Relaxed point defects in CdSe2Hg2S (P3m1)

Each is one defect in a periodic cell, named by the atoms that it adds and removes. Nearby atoms may have rearranged, and its site needn't be the most stable one. Unless it was free, the lattice is the bulk crystal's, which may come from another functional.

Hg in place of one Se atom (Cd24Hg49S24Se47, charge +2), relaxed in r2SCAN+rVV10:
144
Lattice="6.4106 -11.1035 10.4806 -12.8212 0 10.4806 -8.5475 -14.8047 0" pbc="T T T"
Cd -6.401 -11.066 0.014
Se -8.535 -14.876 2.683
Se -6.337 -11.047 2.685
Se -4.278 -7.375 2.67
Se -2.127 -3.682 2.668
Hg -8.551 -12.323 2.98
Hg -6.28 -16.033 3.52
Hg -6.474 -8.531 3.54
Hg -10.782 -16.009 3.552
Hg -4.234 -12.422 3.596
Hg -2.146 -8.602 3.609
Hg -4.27 -4.901 3.595
Hg 0.007 -4.892 3.641
Hg -8.562 -12.301 6.084
Se -10.613 -16.053 6.225
Se -6.512 -16.035 6.197
Se -12.812 -12.211 6.235
Se -4.297 -12.205 6.246
Se -10.739 -8.674 6.24
Se -6.344 -8.647 6.214
Se -4.262 -4.924 6.249
Se -4.276 -19.709 6.272
Se -2.194 -15.978 6.302
Se 0.003 -12.292 6.257
Se -2.112 -8.608 6.262
Se 2.159 -8.622 6.274
Se -8.55 -4.942 6.297
Se 0.003 -4.915 6.283
Se -6.382 -1.198 6.32
Hg -6.398 -20.965 7.218
Hg -12.779 -17.275 7.203
Hg -4.349 -17.243 7.188
Hg -14.95 -13.491 7.188
Hg -2.144 -13.475 7.196
Hg 0.029 -9.833 7.244
Hg -10.714 -6.178 7.204
Hg -6.384 -6.16 7.209
Hg -2.133 -6.15 7.242
Hg -8.53 -2.459 7.229
Hg -11.069 -13.767 7.314
Hg -6.048 -13.761 7.314
Hg -8.525 -9.421 7.336
Hg -8.547 -17.327 7.361
Hg -12.915 -9.764 7.352
Hg -4.192 -9.753 7.353
S -6.427 -20.952 9.778
S -2.151 -20.959 9.809
S -12.807 -17.244 9.766
S -4.302 -17.231 9.756
S -0.01 -17.243 9.79
S 2.125 -13.557 9.788
S -19.234 -13.549 9.818
S -14.936 -13.547 9.758
S -10.679 -13.546 9.78
S -6.429 -13.546 9.78
S -2.165 -13.547 9.763
S -8.55 -9.862 9.793
S -17.096 -9.844 9.778
S 0.001 -9.848 9.793
S 4.292 -9.848 9.823
S -14.966 -6.154 9.798
S -10.679 -6.178 9.768
S -6.414 -6.163 9.768
S -2.14 -6.153 9.791
S -12.814 -2.479 9.785
S -8.545 -2.46 9.786
S -8.553 -17.262 9.863
S -12.84 -9.844 9.857
S -4.266 -9.846 9.856
Cd -2.162 -18.475 10.431
Cd -17.076 -14.785 10.438
Cd -8.551 -22.188 10.509
Cd -4.303 -22.174 10.503
Cd -14.942 -18.488 10.467
Cd -10.713 -18.505 10.532
Cd -6.386 -18.504 10.521
Cd 2.123 -18.487 10.495
Cd -12.833 -14.794 10.544
Cd -8.554 -14.792 10.526
Cd -4.273 -14.786 10.546
Cd -0.026 -14.771 10.482
Cd 4.264 -14.786 10.492
Cd -14.994 -11.102 10.523
Cd -10.703 -11.077 10.517
Cd -6.403 -11.08 10.528
Cd -2.109 -11.104 10.523
Cd 2.147 -11.084 10.458
Cd -12.825 -7.352 10.533
Cd -4.278 -7.356 10.533
Cd -10.676 -3.71 10.489
Cd -12.811 -0.025 10.492
Cd -8.545 -7.367 10.552
Se -14.948 -18.505 13.13
Se -2.149 -18.388 13.102
Se -16.99 -14.826 13.107
Se 0 -14.781 13.141
Se 2.052 -11.13 13.124
Se -10.671 -3.709 13.146
Se -8.55 -22.183 13.161
Se -4.351 -22.145 13.172
Se -10.701 -18.494 13.179
Se -6.414 -18.488 13.168
Se -12.809 -14.774 13.176
Se -4.296 -14.759 13.179
Se -8.542 -14.741 13.163
Se -14.975 -11.075 13.17
Se -10.664 -11.091 13.157
Se -6.442 -11.09 13.166
Se -2.136 -11.071 13.171
Se -12.826 -7.365 13.182
Se -8.548 -7.399 13.182
Se -4.272 -7.365 13.177
Hg -6.461 -23.515 14.055
Hg -10.686 -23.407 14.119
Hg -17.07 -19.731 14.105
Hg -8.554 -19.719 14.094
Hg -4.214 -19.634 14.058
Hg -10.652 -16.02 14.08
Hg -6.431 -16.018 14.097
Hg -12.821 -12.29 14.083
Hg -4.281 -12.273 14.111
Hg -10.703 -8.625 14.104
Hg -6.388 -8.622 14.106
Hg -12.835 -19.715 14.168
Hg -14.865 -16.097 14.166
Hg -2.142 -15.921 14.154
Hg -0.081 -12.368 14.184
Hg -8.553 -12.3 14.21
Se -8.572 -19.697 16.746
Se -10.704 -16.014 16.735
Se -6.425 -16.038 16.748
Se -10.703 -23.409 16.765
Se -12.856 -19.682 16.796
Se -8.54 -12.319 16.822
Se -4.255 -12.32 16.76
Se -6.399 -8.619 16.759
Hg -12.827 -24.667 17.74
Hg -14.974 -20.969 17.724
Hg -10.712 -20.931 17.697
Hg -12.855 -17.19 17.716
Hg -8.581 -17.226 17.731
Hg -10.709 -13.562 17.708
Hg -6.375 -13.575 17.704
Hg -8.525 -9.832 17.742
